Relaxed structures: P-3m1 CaCd2Sb2(0001) on R-3m GeSb2Te4(0001)

7 cells of CaCd2Sb2(0001) on 9 of GeSb2Te4(0001), with [41-50] along [1-210]; the film is strained by +3.5% and +3.5% in the plane and −2.3% along its normal. The learned potential PET-MAD placed the film on the substrate, for up to three pairs of terminations. DFT then relaxed up to 6 Å on each side of the interface, with the rest of the substrate held and the rest of the film rigid, and the same atoms of each slab alone.

The interface (21 Ca, 42 Cd, 18 Ge, 78 Sb and 72 Te atoms), relaxed in r2SCAN+rVV10:
231
Lattice="12.7795 0 0 -6.3898 11.0674 0 0 0 60.48" pbc="T T F"
Te 0.002 2.46 6.73
Te 4.262 2.46 6.73
Te 8.522 2.46 6.73
Te -2.128 6.149 6.73
Te 2.132 6.149 6.73
Te 6.392 6.149 6.73
Te -4.258 9.838 6.73
Te 0.002 9.838 6.73
Te 4.262 9.838 6.73
Sb 2.136 1.232 8.429
Sb 6.395 1.232 8.429
Sb 10.655 1.232 8.429
Sb 0.006 4.921 8.429
Sb 4.265 4.921 8.429
Sb 8.525 4.921 8.429
Sb -2.124 8.61 8.429
Sb 2.136 8.61 8.429
Sb 6.395 8.61 8.429
Te 0.001 0.002 10.439
Te 4.261 0.002 10.439
Te 8.521 0.002 10.439
Te -2.129 3.692 10.439
Te 2.131 3.692 10.439
Te 6.391 3.692 10.439
Te -4.258 7.381 10.439
Te 0.001 7.381 10.439
Te 4.261 7.381 10.439
Ge 0 2.459 12.096
Ge 4.26 2.459 12.096
Ge 8.52 2.459 12.096
Ge -2.13 6.149 12.096
Ge 2.13 6.149 12.096
Ge 6.39 6.149 12.096
Ge -4.26 9.838 12.096
Ge 0 9.838 12.096
Ge 4.26 9.838 12.096
Te 2.13 1.23 13.785
Te 6.39 1.23 13.785
Te 10.65 1.23 13.785
Te 0 4.919 13.785
Te 4.26 4.919 13.785
Te 8.52 4.919 13.785
Te -2.13 8.608 13.785
Te 2.13 8.608 13.785
Te 6.39 8.608 13.785
Sb 0 0 15.793
Sb 4.26 0 15.793
Sb 8.52 0 15.793
Sb -2.13 3.689 15.793
Sb 2.13 3.689 15.793
Sb 6.39 3.689 15.793
Sb -4.26 7.378 15.793
Sb 0 7.378 15.793
Sb 4.26 7.378 15.793
Te 0 2.459 17.493
Te 4.26 2.459 17.493
Te 8.52 2.459 17.493
Te -2.13 6.149 17.493
Te 2.13 6.149 17.493
Te 6.39 6.149 17.493
Te -4.26 9.838 17.493
Te 0 9.838 17.493
Te 4.26 9.838 17.493
Te 2.13 1.23 20.449
Te 6.39 1.23 20.449
Te 10.65 1.23 20.449
Te 0 4.919 20.449
Te 4.26 4.919 20.449
Te 8.52 4.919 20.449
Te -2.13 8.608 20.449
Te 2.13 8.608 20.449
Te 6.39 8.608 20.449
Sb 0 0 22.149
Sb 4.26 0 22.149
Sb 8.52 0 22.149
Sb -2.13 3.689 22.149
Sb 2.13 3.689 22.149
Sb 6.39 3.689 22.149
Sb -4.26 7.378 22.149
Sb 0 7.378 22.149
Sb 4.26 7.378 22.149
Te 0 2.459 24.157
Te 4.26 2.459 24.157
Te 8.52 2.459 24.157
Te -2.13 6.149 24.157
Te 2.13 6.149 24.157
Te 6.39 6.149 24.157
Te -4.26 9.838 24.157
Te 0 9.838 24.157
Te 4.26 9.838 24.157
Ge 2.13 1.23 25.846
Ge 6.39 1.23 25.846
Ge 10.65 1.23 25.846
Ge 0 4.919 25.846
Ge 4.26 4.919 25.846
Ge 8.52 4.919 25.846
Ge -2.13 8.608 25.846
Ge 2.13 8.608 25.846
Ge 6.39 8.608 25.846
Te 4.267 0.006 27.511
Te 8.511 0.03 27.532
Te -2.1 3.673 27.532
Te 2.146 3.655 27.512
Te 6.419 3.724 27.517
Te -4.261 7.383 27.511
Te -0.002 7.367 27.511
Te 4.222 7.386 27.511
Te 6.365 11.049 27.531
Sb 4.25 2.417 29.513
Sb 8.509 2.399 29.526
Sb -0.063 2.51 29.517
Sb 6.414 6.147 29.515
Sb -2.191 6.161 29.505
Sb 2.098 6.175 29.513
Sb 0.014 9.805 29.513
Sb -4.233 9.875 29.515
Sb 4.33 9.88 29.515
Te -0.058 4.899 31.248
Te 4.263 4.92 31.179
Te -2.14 8.598 31.186
Te 2.227 1.224 31.267
Te 6.441 1.183 31.255
Te 10.66 1.238 31.254
Te 8.477 4.987 31.266
Te 2.086 8.54 31.257
Te 6.4 8.683 31.25
Cd 8.002 1.832 34.132
Cd -0.176 3.43 34.113
Cd 0.74 8.158 34.134
Cd 5.293 9.718 34.112
Cd 3.436 0.267 34.151
Cd 4.374 4.997 34.175
Cd 8.936 6.556 34.175
Sb 0.678 0.784 34.796
Sb 5.261 2.357 34.845
Sb 9.862 3.907 34.779
Sb -2.011 8.69 34.833
Sb 2.57 10.286 34.779
Sb 1.642 5.538 34.853
Sb 6.21 7.08 34.855
Ca 10.76 1.303 36.649
Ca 2.538 2.894 36.64
Ca 7.108 4.457 36.642
Ca -1.097 6.034 36.633
Ca 3.464 7.633 36.637
Ca -4.769 9.217 36.632
Ca -0.179 10.794 36.633
Sb 3.459 0.251 38.375
Sb 8.024 1.832 38.381
Sb -0.192 3.413 38.383
Sb 4.373 4.995 38.387
Sb 8.939 6.575 38.373
Sb 0.721 8.158 38.377
Sb 5.286 9.737 38.382
Cd 0.72 0.777 39.321
Cd 5.284 2.358 39.321
Cd 9.849 3.939 39.321
Cd 1.633 5.52 39.321
Cd 6.197 7.101 39.321
Cd -2.018 8.682 39.321
Cd 2.546 10.263 39.321
Cd 3.461 0.251 41.316
Cd 8.025 1.831 41.316
Cd -0.19 3.413 41.316
Cd 4.374 4.994 41.316
Cd 8.938 6.575 41.316
Cd 0.723 8.156 41.316
Cd 5.287 9.737 41.316
Sb 0.721 0.778 42.27
Sb 5.285 2.359 42.27
Sb 9.85 3.94 42.27
Sb 1.634 5.521 42.27
Sb 6.198 7.102 42.27
Sb -2.017 8.683 42.27
Sb 2.547 10.264 42.27
Ca 10.762 1.305 44.023
Ca 2.547 2.886 44.023
Ca 7.111 4.467 44.023
Ca -1.105 6.048 44.023
Ca 3.459 7.629 44.023
Ca -4.756 9.21 44.023
Ca -0.192 10.791 44.023
Sb 3.459 0.251 45.775
Sb 8.023 1.833 45.775
Sb -0.192 3.413 45.775
Sb 4.372 4.995 45.775
Sb 8.936 6.576 45.775
Sb 0.72 8.157 45.775
Sb 5.285 9.738 45.775
Cd 0.72 0.777 46.728
Cd 5.284 2.358 46.728
Cd 9.849 3.939 46.728
Cd 1.633 5.52 46.728
Cd 6.197 7.101 46.728
Cd -2.018 8.682 46.728
Cd 2.546 10.263 46.728
Cd 3.461 0.251 48.723
Cd 8.025 1.831 48.723
Cd -0.19 3.413 48.723
Cd 4.374 4.994 48.723
Cd 8.938 6.575 48.723
Cd 0.723 8.156 48.723
Cd 5.287 9.737 48.723
Sb 0.721 0.778 49.678
Sb 5.285 2.359 49.678
Sb 9.85 3.94 49.678
Sb 1.634 5.521 49.678
Sb 6.198 7.102 49.678
Sb -2.017 8.683 49.678
Sb 2.547 10.264 49.678
Ca 10.761 1.306 51.388
Ca 2.545 2.887 51.388
Ca 7.109 4.468 51.388
Ca -1.106 6.049 51.388
Ca 3.458 7.63 51.388
Ca -4.757 9.211 51.388
Ca -0.193 10.792 51.388
Sb 3.453 0.247 53.312
Sb 8.017 1.828 53.312
Sb -0.198 3.409 53.312
Sb 4.366 4.99 53.312
Sb 8.93 6.571 53.312
Sb 0.715 8.152 53.312
Sb 5.279 9.733 53.312
Cd 0.716 0.774 53.768
Cd 5.28 2.355 53.768
Cd 9.844 3.936 53.768
Cd 1.628 5.517 53.768
Cd 6.193 7.098 53.768
Cd -2.023 8.679 53.768
Cd 2.541 10.26 53.768

The strained slab of P-3m1 CaCd2Sb2(0001) alone (21 Ca, 42 Cd and 42 Sb atoms), relaxed in r2SCAN+rVV10:
105
Lattice="12.7795 0 0 -6.3898 11.0674 0 0 0 33.6" pbc="T T F"
Cd 3.467 0.255 7.074
Cd 8.031 1.836 7.074
Cd -0.184 3.417 7.074
Cd 4.38 4.998 7.073
Cd 8.944 6.579 7.074
Cd 0.729 8.16 7.074
Cd 5.293 9.741 7.074
Sb 0.727 0.78 7.511
Sb 5.292 2.361 7.511
Sb 9.856 3.942 7.511
Sb 1.641 5.523 7.511
Sb 6.204 7.104 7.511
Sb -2.011 8.685 7.511
Sb 2.553 10.266 7.511
Ca 10.771 1.307 9.409
Ca 2.556 2.888 9.409
Ca 7.119 4.469 9.409
Ca -1.097 6.05 9.409
Ca 3.468 7.631 9.409
Ca -4.747 9.212 9.409
Ca -0.183 10.793 9.409
Sb 3.468 0.253 11.146
Sb 8.032 1.834 11.146
Sb -0.183 3.415 11.146
Sb 4.381 4.996 11.146
Sb 8.945 6.577 11.146
Sb 0.73 8.158 11.146
Sb 5.294 9.739 11.146
Cd 0.73 0.778 12.09
Cd 5.294 2.359 12.09
Cd 9.858 3.94 12.09
Cd 1.642 5.521 12.09
Cd 6.207 7.102 12.09
Cd -2.009 8.683 12.09
Cd 2.555 10.264 12.09
Cd 3.47 0.252 14.085
Cd 8.034 1.833 14.085
Cd -0.181 3.414 14.085
Cd 4.383 4.995 14.085
Cd 8.947 6.576 14.085
Cd 0.732 8.157 14.085
Cd 5.296 9.738 14.085
Sb 0.731 0.779 15.039
Sb 5.295 2.36 15.039
Sb 9.859 3.941 15.039
Sb 1.643 5.522 15.039
Sb 6.207 7.103 15.039
Sb -2.008 8.684 15.039
Sb 2.556 10.265 15.039
Ca 10.771 1.306 16.791
Ca 2.556 2.887 16.791
Ca 7.12 4.468 16.791
Ca -1.096 6.049 16.791
Ca 3.469 7.63 16.791
Ca -4.747 9.211 16.791
Ca -0.183 10.792 16.791
Sb 3.468 0.252 18.544
Sb 8.032 1.833 18.544
Sb -0.183 3.414 18.544
Sb 4.381 4.996 18.544
Sb 8.945 6.577 18.544
Sb 0.73 8.158 18.544
Sb 5.294 9.739 18.544
Cd 0.73 0.778 19.497
Cd 5.294 2.359 19.497
Cd 9.858 3.94 19.497
Cd 1.642 5.521 19.497
Cd 6.207 7.102 19.497
Cd -2.009 8.683 19.497
Cd 2.555 10.264 19.497
Cd 3.47 0.252 21.492
Cd 8.034 1.833 21.492
Cd -0.181 3.414 21.492
Cd 4.383 4.995 21.492
Cd 8.947 6.576 21.492
Cd 0.732 8.157 21.492
Cd 5.296 9.738 21.492
Sb 0.731 0.779 22.446
Sb 5.295 2.36 22.446
Sb 9.859 3.941 22.446
Sb 1.643 5.522 22.446
Sb 6.207 7.103 22.446
Sb -2.008 8.684 22.446
Sb 2.556 10.265 22.446
Ca 10.77 1.307 24.157
Ca 2.555 2.888 24.157
Ca 7.119 4.469 24.157
Ca -1.097 6.05 24.157
Ca 3.467 7.631 24.157
Ca -4.748 9.212 24.157
Ca -0.184 10.793 24.157
Sb 3.462 0.248 26.081
Sb 8.027 1.829 26.081
Sb -0.189 3.41 26.081
Sb 4.375 4.991 26.081
Sb 8.939 6.572 26.081
Sb 0.724 8.153 26.081
Sb 5.288 9.734 26.081
Cd 0.725 0.775 26.536
Cd 5.289 2.356 26.536
Cd 9.853 3.937 26.536
Cd 1.638 5.518 26.536
Cd 6.202 7.099 26.536
Cd -2.014 8.68 26.536
Cd 2.55 10.261 26.536
